Relaxed structures from a DFT study of Si (Fd-3m); under a constant hydrostatic pressure of 4 GPa, in tension along [111]

They can include metastable forms, forms that only their symmetry keeps from distorting, and reference structures, such as a clean host or a free molecule. Many lattices were held, and may come from another functional.

The crystal (Si), relaxed in r2SCAN with its tensile strain held at 1% and its other strains free, under a hydrostatic pressure of 4 GPa:
{"group": "R-3m", "cell": {"a": 3.791, "c": 9.397}, "sites": [["Si", "6c", 0, 0, 0.3755]]}

The crystal (Si), relaxed in r2SCAN with its tensile strain held at 2.5% and its other strains free, under a hydrostatic pressure of 4 GPa:
{"group": "R-3m", "cell": {"a": 3.78, "c": 9.537}, "sites": [["Si", "6c", 0, 0, 0.3763]]}

The crystal (Si), relaxed in r2SCAN with its tensile strain held at 5% and its other strains free, under a hydrostatic pressure of 4 GPa:
{"group": "R-3m", "cell": {"a": 3.764, "c": 9.769}, "sites": [["Si", "6c", 0, 0, 0.3772]]}

The crystal (Si), relaxed in r2SCAN with its tensile strain held at 7.5% and its other strains free, under a hydrostatic pressure of 4 GPa:
{"group": "R-3m", "cell": {"a": 3.75, "c": 10.002}, "sites": [["Si", "6c", 0, 0, 0.1221]]}

The crystal (Si), relaxed in r2SCAN with its tensile strain held at 10% and its other strains free, under a hydrostatic pressure of 4 GPa:
{"group": "R-3m", "cell": {"a": 3.739, "c": 10.234}, "sites": [["Si", "6c", 0, 0, 0.1218]]}

The crystal (Si), relaxed in r2SCAN with its tensile strain held at 12.5% and its other strains free, under a hydrostatic pressure of 4 GPa:
{"group": "R-3m", "cell": {"a": 3.729, "c": 10.467}, "sites": [["Si", "6c", 0, 0, 0.1216]]}

The crystal (Si), relaxed in r2SCAN with its tensile strain held at 15% and its other strains free, under a hydrostatic pressure of 4 GPa:
{"group": "R-3m", "cell": {"a": 3.72, "c": 10.7}, "sites": [["Si", "6c", 0, 0, 0.3784]]}

The crystal (Si), relaxed in r2SCAN with its tensile strain held at 17.5% and its other strains free, under a hydrostatic pressure of 4 GPa:
{"group": "R-3m", "cell": {"a": 3.714, "c": 10.932}, "sites": [["Si", "6c", 0, 0, 0.378]]}

The crystal (Si), relaxed in r2SCAN with its tensile strain held at 22.5% and its other strains free, under a hydrostatic pressure of 4 GPa:
{"group": "R-3m", "cell": {"a": 3.699, "c": 11.397}, "sites": [["Si", "6c", 0, 0, 0.1238]]}

The crystal (Si), relaxed in r2SCAN with its tensile strain held at 25% and its other strains free, under a hydrostatic pressure of 4 GPa:
{"group": "R-3m", "cell": {"a": 3.689, "c": 11.63}, "sites": [["Si", "6c", 0, 0, 0.3754]]}

The crystal (Si), relaxed in r2SCAN with its tensile strain held at 20% and its other strains free, under a hydrostatic pressure of 4 GPa:
{"group": "R-3m", "cell": {"a": 3.705, "c": 11.165}, "sites": [["Si", "6c", 0, 0, 0.1229]]}

The crystal (Si), relaxed in PBEsol with its tensile strain held at 1% and its other strains free, under a hydrostatic pressure of 4 GPa:
{"group": "R-3m", "cell": {"a": 3.786, "c": 9.386}, "sites": [["Si", "6c", 0, 0, 0.1244]]}

The crystal (Si), relaxed in PBEsol with its tensile strain held at 2.5% and its other strains free, under a hydrostatic pressure of 4 GPa:
{"group": "R-3m", "cell": {"a": 3.774, "c": 9.525}, "sites": [["Si", "6c", 0, 0, 0.3764]]}

The crystal (Si), relaxed in PBEsol with its tensile strain held at 5% and its other strains free, under a hydrostatic pressure of 4 GPa:
{"group": "R-3m", "cell": {"a": 3.755, "c": 9.757}, "sites": [["Si", "6c", 0, 0, 0.1225]]}

The crystal (Si), relaxed in PBEsol with its tensile strain held at 7.5% and its other strains free, under a hydrostatic pressure of 4 GPa:
{"group": "R-3m", "cell": {"a": 3.739, "c": 9.99}, "sites": [["Si", "6c", 0, 0, 0.3783]]}

The crystal (Si), relaxed in PBEsol with its tensile strain held at 10% and its other strains free, under a hydrostatic pressure of 4 GPa:
{"group": "R-3m", "cell": {"a": 3.722, "c": 10.222}, "sites": [["Si", "6c", 0, 0, 0.121]]}

The crystal (Si), relaxed in PBEsol with its tensile strain held at 12.5% and its other strains free, under a hydrostatic pressure of 4 GPa:
{"group": "R-3m", "cell": {"a": 3.708, "c": 10.454}, "sites": [["Si", "6c", 0, 0, 0.3794]]}

The crystal (Si), relaxed in PBEsol with its tensile strain held at 15% and its other strains free, under a hydrostatic pressure of 4 GPa:
{"group": "R-3m", "cell": {"a": 3.695, "c": 10.687}, "sites": [["Si", "6c", 0, 0, 0.3796]]}

The crystal (Si), relaxed in PBEsol with its tensile strain held at 17.5% and its other strains free, under a hydrostatic pressure of 4 GPa:
{"group": "R-3m", "cell": {"a": 3.679, "c": 10.919}, "sites": [["Si", "6c", 0, 0, 0.1204]]}

The crystal (Si), relaxed in PBEsol with its tensile strain held at 22.5% and its other strains free, under a hydrostatic pressure of 4 GPa:
{"group": "R-3m", "cell": {"a": 3.643, "c": 11.384}, "sites": [["Si", "6c", 0, 0, 0.1208]]}

The crystal (Si), relaxed in PBEsol with its tensile strain held at 25% and its other strains free, under a hydrostatic pressure of 4 GPa:
{"group": "R-3m", "cell": {"a": 3.624, "c": 11.616}, "sites": [["Si", "6c", 0, 0, 0.379]]}

The crystal (Si), relaxed in PBEsol with its tensile strain held at 20% and its other strains free, under a hydrostatic pressure of 4 GPa:
{"group": "R-3m", "cell": {"a": 3.66, "c": 11.151}, "sites": [["Si", "6c", 0, 0, 0.1205]]}

The crystal (Si), relaxed in RPBE with its tensile strain held at 1% and its other strains free, under a hydrostatic pressure of 4 GPa:
{"group": "R-3m", "cell": {"a": 3.825, "c": 9.482}, "sites": [["Si", "6c", 0, 0, 0.3755]]}

The crystal (Si), relaxed in RPBE with its tensile strain held at 2.5% and its other strains free, under a hydrostatic pressure of 4 GPa:
{"group": "R-3m", "cell": {"a": 3.814, "c": 9.622}, "sites": [["Si", "6c", 0, 0, 0.3762]]}

The crystal (Si), relaxed in RPBE with its tensile strain held at 5% and its other strains free, under a hydrostatic pressure of 4 GPa:
{"group": "R-3m", "cell": {"a": 3.798, "c": 9.857}, "sites": [["Si", "6c", 0, 0, 0.1228]]}

The crystal (Si), relaxed in RPBE with its tensile strain held at 7.5% and its other strains free, under a hydrostatic pressure of 4 GPa:
{"group": "R-3m", "cell": {"a": 3.785, "c": 10.092}, "sites": [["Si", "6c", 0, 0, 0.1222]]}

The crystal (Si), relaxed in RPBE with its tensile strain held at 10% and its other strains free, under a hydrostatic pressure of 4 GPa:
{"group": "R-3m", "cell": {"a": 3.773, "c": 10.326}, "sites": [["Si", "6c", 0, 0, 0.1218]]}

The crystal (Si), relaxed in RPBE with its tensile strain held at 12.5% and its other strains free, under a hydrostatic pressure of 4 GPa:
{"group": "R-3m", "cell": {"a": 3.763, "c": 10.561}, "sites": [["Si", "6c", 0, 0, 0.1217]]}

The crystal (Si), relaxed in RPBE with its tensile strain held at 15% and its other strains free, under a hydrostatic pressure of 4 GPa:
{"group": "R-3m", "cell": {"a": 3.756, "c": 10.796}, "sites": [["Si", "6c", 0, 0, 0.3781]]}

The crystal (Si), relaxed in RPBE with its tensile strain held at 17.5% and its other strains free, under a hydrostatic pressure of 4 GPa:
{"group": "R-3m", "cell": {"a": 3.748, "c": 11.031}, "sites": [["Si", "6c", 0, 0, 0.3779]]}

The crystal (Si), relaxed in RPBE with its tensile strain held at 22.5% and its other strains free, under a hydrostatic pressure of 4 GPa:
{"group": "R-3m", "cell": {"a": 3.727, "c": 11.5}, "sites": [["Si", "6c", 0, 0, 0.1236]]}

The crystal (Si), relaxed in RPBE with its tensile strain held at 25% and its other strains free, under a hydrostatic pressure of 4 GPa:
{"group": "R-3m", "cell": {"a": 3.716, "c": 11.735}, "sites": [["Si", "6c", 0, 0, 0.3757]]}

The crystal (Si), relaxed in RPBE with its tensile strain held at 20% and its other strains free, under a hydrostatic pressure of 4 GPa:
{"group": "R-3m", "cell": {"a": 3.737, "c": 11.265}, "sites": [["Si", "6c", 0, 0, 0.3771]]}
